Relaxed structures: amorphous Si47Mg23La20Al10 oxide

A learned potential made each cell by melting and quenching, and set its density. DFT then relaxed only the atoms.

A cell of the glass (Al3La7Mg7O50Si14), relaxed in r2SCAN:
81
Lattice="10.3734 0 0 0 10.3734 0 0 0 10.3734" pbc="T T T"
Al 1.685 2.989 0.008
Mg 4.679 2.343 0.061
O 3.034 6.27 0.391
O 4.038 8.759 0.54
Si 7.385 2.694 0.587
Al 8.857 8.41 0.829
O 7.211 7.83 0.863
O 8.672 5.229 0.988
O 1.175 9.602 1.007
Si 3.683 7.403 1.323
O 8.671 2.291 1.387
Mg 6.693 6.03 1.392
O 4.046 1.215 1.54
O 6.197 3.455 1.485
La 6.086 9.734 1.517
O 1.686 2.505 1.716
O 10.122 7.509 1.79
O 8.592 9.756 1.979
Si 1.047 8.468 2.112
O 4.933 6.889 2.218
O 2.465 7.686 2.422
Si 2.956 1.873 2.544
La 9.902 1.2 2.786
Mg 9.538 5.33 2.758
Al 5.63 2.928 3.109
O 7.719 6.079 3.344
O 6.336 1.376 3.532
O 3.877 2.897 3.453
O 2.112 0.932 3.584
O 0.708 9.164 3.587
O 9.549 3.534 3.848
O 6.245 9.167 3.969
O 6.039 4.195 4.25
O 0.161 6.369 4.294
La 8.786 8.171 4.41
La 4.26 7.424 4.498
Si 1.767 10.059 4.607
Si 6.645 0.231 4.667
Si 7.049 5.388 4.665
O 8.293 0.144 4.842
O 2.73 5.542 4.98
O 3.096 9.281 4.954
Si 9.438 3.805 5.444
Si 1.174 5.764 5.392
O 6.3 6.565 5.495
O 0.71 0.118 5.683
O 8.292 4.997 5.667
La 3.908 3.698 6.049
O 0.515 4.382 5.968
O 5.9 0.465 6.096
Mg 9.495 0.751 6.375
O 8.934 2.586 6.354
O 2.673 2.003 6.733
O 1.325 6.755 6.722
O 8.9 8.142 6.923
O 3.99 7.62 7.025
O 5.928 4.141 7.092
Mg 4.95 9.375 7.298
Si 2.649 7.055 7.728
La 6.872 2.11 7.775
O 8.434 0.256 7.9
La 6.787 6.08 7.905
Si 3.136 1.384 8.14
Si 8.199 9.055 8.124
Mg 10.286 7.305 8.243
O 6.621 8.652 8.165
O 3.16 5.542 8.265
O 3.485 10.184 8.255
O 4.551 2.164 8.468
O 9.119 5.733 8.749
O 1.813 7.899 8.816
O 2.067 1.583 9.382
O 9.115 8.572 9.433
O 7.918 3.563 9.623
Si 3.806 5.256 9.773
O 5.401 5.498 9.844
Mg 2.444 9.536 9.849
O 0.277 3.929 10.028
Si 9.213 4.649 9.952
O 6.528 1.469 10.303
O 3.302 3.793 10.269

A cell of the glass (Al3La5Mg7O49Si15), relaxed in r2SCAN:
79
Lattice="10.2303 0 0 0 10.2303 0 0 0 10.2303" pbc="T T T"
O 9.699 0.742 0.198
Si 4.533 3.055 0.199
O 3.857 1.521 0.346
Si 9.684 2.381 0.3
Si 3.454 8.145 0.61
O 9.89 8.593 0.602
Si 0.547 7.244 0.822
O 7.864 5.117 1.137
La 6.22 7.098 1.098
O 2.025 7.706 1.231
Si 9.544 9.935 1.534
O 4.368 3.523 1.733
O 9.567 2.665 1.909
O 4.358 8.534 1.872
O 10.156 6.362 1.973
O 8.107 9.907 2.193
La 2.138 1.913 2.322
O 0.511 0.046 2.582
Al 8.753 5.556 2.558
O 4.285 5.997 2.569
Si 4.268 4.493 3.049
O 4.929 0.96 3.111
Mg 6.875 0.646 3.324
O 7.404 6.384 3.377
Si 9.215 2.855 3.507
O 2.925 3.868 3.738
Mg 3.778 7.547 3.705
O 9.397 4.461 3.784
O 7.75 2.354 3.886
O 5.6 4.405 4.071
O 2.503 0.872 4.251
O 0.28 2.27 4.307
Si 4.085 0.528 4.391
Si 6.416 5.834 4.553
Mg 0.676 0.198 4.746
O 4.167 9.216 4.812
O 2.181 6.569 4.86
O 5.334 6.937 4.933
O 7.11 10.074 5.247
La 1.292 4.314 5.322
Mg 6.658 3.286 5.482
O 4.69 1.518 5.577
Mg 5.759 8.674 5.711
O 7.192 5.297 5.866
O 1.251 8.9 6.011
Si 1.77 7.389 6.196
O 9.555 0.301 6.345
Si 7.972 0.622 6.378
O 7.706 2.182 6.651
Si 4.253 2.273 6.924
O 2.756 2.885 6.932
O 0.39 6.552 6.851
O 5.368 3.41 7.139
O 2.846 7.247 7.368
O 6.208 7.929 7.433
Mg 7.668 6.367 7.491
O 7.375 0.126 7.908
O 1.137 4.428 7.918
La 4.496 5.807 8.037
O 4.485 1.097 8.123
O 8.606 8.097 8.179
La 0.289 9.406 8.19
Si 0.211 5.701 8.276
Mg 6.851 2.077 8.45
O 8.929 5.23 8.498
Si 7.15 8.797 8.459
O 1.956 1.173 8.717
Al 1.958 3.06 8.695
O 6.536 5.727 9.098
Si 3.387 0.647 9.262
O 3.473 3.777 9.419
O 0.689 6.624 9.532
O 8.478 2.893 9.6
O 3.15 9.364 9.736
Al 7.657 4.515 9.756
O 6.035 3.142 9.912
O 6.644 8.842 9.947
O 4.179 6.96 10.022
O 0.915 2.98 10.198

A cell of the glass (Al3La7Mg7O50Si14), relaxed in r2SCAN:
81
Lattice="10.3734 0 0 0 10.3734 0 0 0 10.3734" pbc="T T T"
La 8.003 3.845 0.127
O 9.69 5.718 0.366
O 2.637 9.967 0.504
O 4.464 6.08 0.748
O 5.789 3.184 0.838
La 8.906 7.898 0.931
O 6.976 10.341 0.953
O 2.19 7.432 1.139
O 1.716 4.741 1.184
O 4.072 1.607 1.722
Al 2.988 5.904 1.657
Al 2.731 0.543 1.948
O 1.266 1.506 1.912
O 7.036 7.153 1.976
O 8.416 1.851 2.143
Si 4.88 2.933 2.147
Si 7.739 0.412 2.299
O 3.81 4.123 2.527
Mg 1.834 3.306 2.664
O 8.872 9.69 2.736
O 8.076 5.03 3.074
Mg 10.089 1.615 3.166
Si 7.074 6.337 3.321
O 10.35 3.546 3.508
O 6.672 0.296 3.58
O 5.657 2.722 3.635
O 2.705 6.216 3.569
O 2.986 10.155 3.553
O 10.351 6.116 3.778
Si 9.429 4.764 3.973
O 5.695 5.951 4.122
Mg 3.15 8.278 4.292
O 2.596 2.376 4.397
Mg 4.2 4.736 4.371
Si 6.065 1.443 4.599
Si 1.373 6.362 4.584
O 7.613 7.3 4.562
Si 3.101 0.919 4.772
O 10.239 0.733 4.907
O 1.409 7.885 5.122
La 8.442 9.436 5.248
O 4.673 0.858 5.271
O 8.881 4.693 5.509
Al 6.063 7.151 5.58
O 4.433 7.846 5.653
O 7.153 1.518 5.777
O 1.479 5.438 5.904
O 2.299 0.232 6.045
Si 0.645 0.501 6.301
O 4.284 4.225 6.251
O 6.716 8.446 6.687
O 6.573 5.508 6.775
Si 8.29 5.154 6.947
O 10.295 9.558 6.936
O 0.605 1.736 7.345
La 2.13 3.621 7.414
Si 5.331 4.503 7.443
O 8.87 6.576 7.46
Mg 7.504 2.212 7.595
La 0.804 7.356 7.561
La 4.509 9.246 7.631
O 8.411 3.931 7.955
O 5.84 3.147 8.146
Mg 7.264 7.509 8.367
O 4.522 5.334 8.582
O 2.574 8.303 8.838
O 1.265 5.319 8.915
O 5.775 0.424 9.015
O 2.853 2.177 9.071
O 5.354 7.74 9.08
O 8.184 1.359 9.299
O 7.938 9.037 9.378
Mg 4.765 2.136 9.644
Si 7.225 0.09 9.702
O 6.868 5.861 9.726
La 0.788 1.16 9.75
Si 5.274 6.266 9.77
O 0.423 8.868 10.096
O 0.021 3.313 10.159
Si 0.622 4.826 10.335
Si 2.011 8.545 10.371

A cell of the glass (Al3La5Mg7O49Si15), relaxed in r2SCAN:
79
Lattice="10.2303 0 0 0 10.2303 0 0 0 10.2303" pbc="T T T"
O 4.33 0.315 0.063
O 0.827 4.59 0.488
Mg 2.952 1.436 0.947
O 6.576 6.494 0.994
O 8.884 3.046 1.236
Si 7.352 7.918 1.213
O 3.548 3.304 1.289
O 0.979 1.47 1.391
O 6.597 1.68 1.365
Si 7.284 3.13 1.356
O 8.868 7.703 1.756
Mg 0.077 4 2.206
O 1.229 7.286 2.285
O 6.386 8.636 2.271
O 2.624 0.128 2.716
O 6.933 3.985 2.683
O 3.79 5.58 2.73
Mg 5.364 6.89 2.734
Si 1.038 0.666 2.799
Si 3.338 3.974 2.764
Si 10.096 7.975 2.768
O 10.21 9.626 2.909
O 1.751 4.103 3.122
Al 2.502 6.689 3.314
La 6.817 0.327 3.532
O 3.754 8.009 3.52
O 9.202 5.096 3.614
Si 7.563 4.865 3.889
O 3.907 3.115 3.999
O 6.729 6.228 4.034
Si 3.332 9.539 4.003
O 0.784 1.488 4.144
O 9.782 7.46 4.284
O 4.612 0.2 4.479
Mg 1.783 3.063 4.875
Si 10.218 5.878 4.893
O 1.653 6.347 4.857
O 7.712 9.098 4.892
O 2.192 9.308 5.109
O 8.198 1.508 5.25
O 7.329 4.022 5.256
Mg 4.484 1.993 5.467
O 0.397 4.293 5.512
La 9.928 9.901 5.74
La 7.032 7.399 6.149
Si 7.531 2.653 6.151
O 9.173 6.053 6.232
Mg 2.47 7.661 6.202
O 2.861 2.344 6.447
O 6.059 2.199 6.717
O 4.288 7.056 6.738
Al 9.635 4.466 6.929
O 8.509 3.181 7.369
O 1.077 8.367 7.399
O 8.296 8.924 7.507
O 0.819 1.093 7.561
Si 2.381 1.502 7.724
O 3.489 0.243 7.888
O 0.429 4.538 8.323
Si 4.566 6.678 8.295
O 6.161 6.199 8.381
O 3.648 5.61 9.026
O 4.534 8.193 9.023
Si 0.903 8.444 8.984
Si 8.374 9.496 8.989
O 7.989 0.85 9.057
La 5.861 1.76 9.207
O 2.46 2.309 9.178
Si 3.655 9.513 9.244
La 10.064 2.134 9.526
O 9.928 9.446 9.5
Si 0.06 5.496 9.605
O 8.695 5.598 9.638
O 0.695 6.967 9.579
Al 6.978 5.542 9.791
O 2.169 9.141 9.752
Mg 2.697 4.238 9.93
O 7.429 8.702 10.03
O 6.638 3.841 10.22

A cell of the glass (Al3La7Mg7O50Si14), relaxed in r2SCAN:
81
Lattice="10.3734 0 0 0 10.3734 0 0 0 10.3734" pbc="T T T"
O 4.503 9.335 0.091
O 0.783 5.817 0.247
O 0.014 1.698 0.521
La 3.159 6.205 0.545
Si 8.308 9.579 0.624
Mg 4.773 2.723 0.775
O 6.119 4.195 0.781
La 1.479 10.039 0.797
O 8.21 5.726 0.93
O 7.005 8.651 0.889
O 9.678 8.766 0.944
O 3.106 3.768 1.312
Si 5.41 8.705 1.25
Mg 9.813 6.717 1.453
O 8.2 0.534 1.585
O 5.067 7.17 1.65
Si 9.255 1.822 1.691
O 8.458 3.22 1.691
Si 7.422 4.513 1.698
O 4.979 1.787 2.49
O 5.115 9.52 2.632
O 2.666 0.288 2.69
Si 3.009 4.129 2.921
O 2.903 5.75 2.914
Si 4.25 0.444 3.04
O 9.975 1.479 3.082
O 7.122 5.041 3.21
O 9.869 6.599 3.45
O 1.931 3.216 3.725
Mg 1.353 1.272 3.841
Mg 8.882 0.009 3.891
O 4.376 3.947 3.857
La 5.155 6.44 3.908
O 0.147 9.23 3.906
Al 5.207 2.446 4.379
O 7.547 9.097 4.361
O 6.938 2.321 4.517
Si 0.041 7.745 4.484
O 4.31 0.868 4.634
Mg 8.423 5.623 4.562
O 3.776 8.463 5.087
O 1.387 7.265 5.277
O 6.935 6.771 5.523
Si 7.74 8.191 5.638
O 9.01 1.185 5.655
O 9.308 7.588 5.729
O 1.549 0.979 5.777
Si 7.918 2.379 5.758
O 8.71 3.882 5.806
O 3.604 5.931 5.924
Si 2.874 7.408 5.874
Mg 3.281 10.231 5.997
La 2.438 3.627 6.06
O 4.8 2.877 6.229
Al 0.061 0.989 6.727
O 0.585 4.949 6.686
O 7.547 9.041 7.041
O 7.162 2.361 7.21
Si 9.689 4.07 7.166
O 2.756 7.883 7.428
O 10.279 2.59 7.558
Si 5.714 3.019 7.569
O 10.091 9.91 7.667
Mg 4.218 5.794 7.809
O 2.561 2.315 7.992
O 5.77 4.569 8.003
O 3.717 10.269 8.033
Si 8.703 9.222 8.185
O 9.055 4.833 8.415
La 0.695 6.795 8.391
O 8.93 7.71 8.747
Si 3.595 1.357 8.767
O 5.057 2.159 8.849
O 2.667 5.087 8.773
Al 3.755 8.62 8.933
O 4.85 7.167 8.997
La 7.131 6.107 9.304
O 8.193 10.105 9.457
La 1.275 3.44 9.827
O 2.201 8.261 9.881
O 3.031 1.383 10.284

A cell of the glass (Al4La6Mg7O50Si14), relaxed in r2SCAN:
81
Lattice="10.3202 0 0 0 10.3202 0 0 0 10.3202" pbc="T T T"
La 5.71 0.295 0.079
O 1.628 6.335 0.125
O 7.501 4.22 0.284
Si 8.332 2.805 0.421
Si 0.289 7.209 0.45
O 1.116 0.385 0.473
Mg 0.809 4.51 0.657
O 9.674 6.013 1.087
O 3.834 3.289 1.252
Si 5.841 7.761 1.523
O 6.965 6.64 1.578
O 0.614 8.381 1.576
O 4.3 7.274 1.915
Si 0.872 9.979 1.946
O 8.353 2.571 2.017
O 5.303 1.335 2.223
O 6.137 9.18 2.294
O 0.851 3.995 2.501
Si 4.454 2.684 2.627
La 8.377 4.967 2.813
O 2.274 10.078 2.819
O 10.024 0.093 2.939
Al 5.875 0.151 3.448
O 5.42 3.68 3.429
Al 3.778 6.811 3.535
Mg 8.913 1.651 3.615
O 3.239 2.127 3.6
O 2.937 5.257 3.717
Si 1.342 4.811 3.77
O 0.34 6.102 3.911
Si 2.894 0.595 4.092
O 8.059 7.448 4.112
O 7.235 0.703 4.384
O 5.374 6.726 4.353
O 8.886 3.575 4.545
O 4.387 10.271 4.46
La 10.247 8.137 4.62
O 2.849 7.707 4.761
Si 6.758 7.315 5.038
O 1.084 3.952 5.194
O 1.948 0.47 5.393
La 5.028 4.468 5.484
O 9.646 1.61 5.648
Si 9.913 3.358 5.835
O 7.064 5.914 5.928
O 6.44 8.664 5.887
Si 2.727 7.184 6.318
Mg 4.641 9.441 6.273
La 7.736 0.394 6.537
O 3.121 5.621 6.606
Al 0.767 0.894 6.669
O 3.712 2.774 6.734
O 1.187 7.464 6.703
O 9.248 4.562 6.835
O 9.057 7.289 6.888
Mg 2.14 3.938 6.972
Si 8.303 5.868 7.061
O 9.978 9.772 7.059
O 0.594 2.719 7.209
O 6.178 3.13 7.33
O 3.736 8.06 7.25
O 5.347 0.606 7.442
Si 4.896 2.161 7.629
Al 0.02 8.17 7.918
O 1.702 0.785 8.305
O 7.49 5.779 8.438
Mg 6.426 4.254 8.992
Mg 0.814 2.328 9.143
O 1.445 8.619 9.058
O 4.548 2.334 9.257
O 2.206 3.668 9.511
O 4.583 4.92 9.52
O 9.592 7.61 9.523
Si 1.988 10.063 9.508
La 3.611 7.279 9.565
O 7.578 1.632 9.865
Si 3.748 3.623 9.991
O 3.511 9.831 9.951
O 9.845 3.14 10.219
Mg 8.042 6.262 10.24
O 5.735 8.217 10.259
